Relaxed crystal structures

BaSi2 (Pnma), relaxed in r2SCAN:
{"group": "Pnma", "cell": {"a": 9.021, "b": 6.76, "c": 11.602}, "sites": [["Ba", "4c", 0.0143, 0.25, 0.6922], ["Ba", "4c", 0.8419, 0.25, 0.0954], ["Si", "4c", 0.4139, 0.25, 0.0897], ["Si", "4c", 0.1979, 0.25, 0.9667], ["Si", "8d", 0.1946, 0.0733, 0.1445]]}

NaBa2BrO6 (Fm-3m), relaxed in r2SCAN:
{"group": "Fm-3m", "cell": {"a": 8.19}, "sites": [["Ba", "8c", 0.25, 0.25, 0.25], ["Na", "4b", 0.5, 0.5, 0.5], ["Br", "4a", 0, 0, 0], ["O", "24e", 0.2193, 0, 0]]}

LiBa2BrO6 (Fm-3m), relaxed in r2SCAN:
{"group": "Fm-3m", "cell": {"a": 8.066}, "sites": [["Ba", "8c", 0.25, 0.25, 0.25], ["Li", "4b", 0.5, 0.5, 0.5], ["Br", "4a", 0, 0, 0], ["O", "24e", 0.2238, 0, 0]]}

LiBa2BrO6 (P-3m1), relaxed in r2SCAN:
{"group": "P-3m1", "cell": {"a": 5.669, "c": 4.925}, "sites": [["Ba", "2d", "1/3", "2/3", 0.7582], ["Br", "1a", 0, 0, 0], ["Li", "1b", 0, 0, 0.5], ["O", "6i", 0.1492, 0.8508, 0.2119]]}

Na4Ba8IBr3O24 (Pm-3m), relaxed in r2SCAN:
{"group": "Pm-3m", "cell": {"a": 8.23}, "sites": [["Ba", "8g", 0.2521, 0.2521, 0.2521], ["Na", "1b", 0.5, 0.5, 0.5], ["Na", "3d", 0.5, 0, 0], ["I", "1a", 0, 0, 0], ["Br", "3c", 0, 0.5, 0.5], ["O", "6e", 0.2282, 0, 0], ["O", "6f", 0.2196, 0.5, 0.5], ["O", "12h", 0.2821, 0.5, 0]]}

BaCaSi (Pnma), relaxed in SCAN:
{"group": "Pnma", "cell": {"a": 8.551, "b": 5.068, "c": 9.079}, "sites": [["Ba", "4c", 0.0277, 0.25, 0.6775], ["Ca", "4c", 0.1421, 0.25, 0.0756], ["Si", "4c", 0.2831, 0.25, 0.3929]]}

BaSrCa2Si2 (Pmn21), relaxed in SCAN:
{"group": "Pmn2_1", "cell": {"a": 4.985, "b": 8.295, "c": 9.096}, "sites": [["Ba", "2a", 0, 0.7704, 0.678], ["Sr", "2a", 0, 0.2765, 0.8192], ["Ca", "2a", 0, 0.8982, 0.0758], ["Ca", "2a", 0, 0.3916, 0.4266], ["Si", "2a", 0, 0.0195, 0.3942], ["Si", "2a", 0, 0.5301, 0.1069]]}

BaSr3Si2 (Pmn21), relaxed in SCAN:
{"group": "Pmn2_1", "cell": {"a": 5.161, "b": 8.318, "c": 9.555}, "sites": [["Ba", "2a", 0, 0.7694, 0.677], ["Sr", "2a", 0, 0.2743, 0.8243], ["Sr", "2a", 0, 0.9009, 0.0787], ["Sr", "2a", 0, 0.3956, 0.423], ["Si", "2a", 0, 0.005, 0.3966], ["Si", "2a", 0, 0.5159, 0.1039]]}

BaCaSi (P-62m), relaxed in SCAN:
{"group": "P-62m", "cell": {"a": 8.224, "c": 5.059}, "sites": [["Ba", "3g", 0.5824, 0, 0.5], ["Ca", "3f", 0.2593, 0, 0], ["Si", "1b", 0, 0, 0.5], ["Si", "2c", "1/3", "2/3", 0]]}

BaSrCa2Si2 (Pmc21), relaxed in r2SCAN:
{"group": "Pmc2_1", "cell": {"a": 5.006, "b": 9.139, "c": 8.327}, "sites": [["Ba", "2a", 0, 0.4259, 0.023], ["Sr", "2b", 0.5, 0.0681, 0.9744], ["Ca", "2a", 0, 0.8279, 0.1467], ["Ca", "2b", 0.5, 0.6782, 0.8575], ["Si", "2a", 0, 0.1407, 0.2785], ["Si", "2b", 0.5, 0.3506, 0.7287]]}

BaBe2N2 (I4/mcm), relaxed in SCAN:
{"group": "I4/mcm", "cell": {"a": 5.636, "c": 8.426}, "sites": [["Ba", "4a", 0, 0, 0.25], ["Be", "8h", 0.3716, 0.8716, 0], ["N", "8h", 0.1663, 0.6663, 0]]}

BaSrCa2Si2 (P21/m), relaxed in r2SCAN:
{"group": "P2_1/m", "cell": {"a": 8.336, "b": 4.998, "c": 9.134, "beta": 89.79}, "sites": [["Ba", "2e", 0.0242, 0.25, 0.6814], ["Sr", "2e", 0.5237, 0.25, 0.8239], ["Ca", "2e", 0.1498, 0.25, 0.0745], ["Ca", "2e", 0.6403, 0.25, 0.4254], ["Si", "2e", 0.2791, 0.25, 0.391], ["Si", "2e", 0.7694, 0.25, 0.103]]}

BaSrCa2Si2 (Pmn21), relaxed in r2SCAN:
{"group": "Pmn2_1", "cell": {"a": 5.003, "b": 8.325, "c": 9.137}, "sites": [["Ba", "2a", 0, 0.7704, 0.678], ["Sr", "2a", 0, 0.2762, 0.8196], ["Ca", "2a", 0, 0.8981, 0.0754], ["Ca", "2a", 0, 0.3916, 0.4262], ["Si", "2a", 0, 0.0198, 0.3943], ["Si", "2a", 0, 0.5298, 0.106]]}
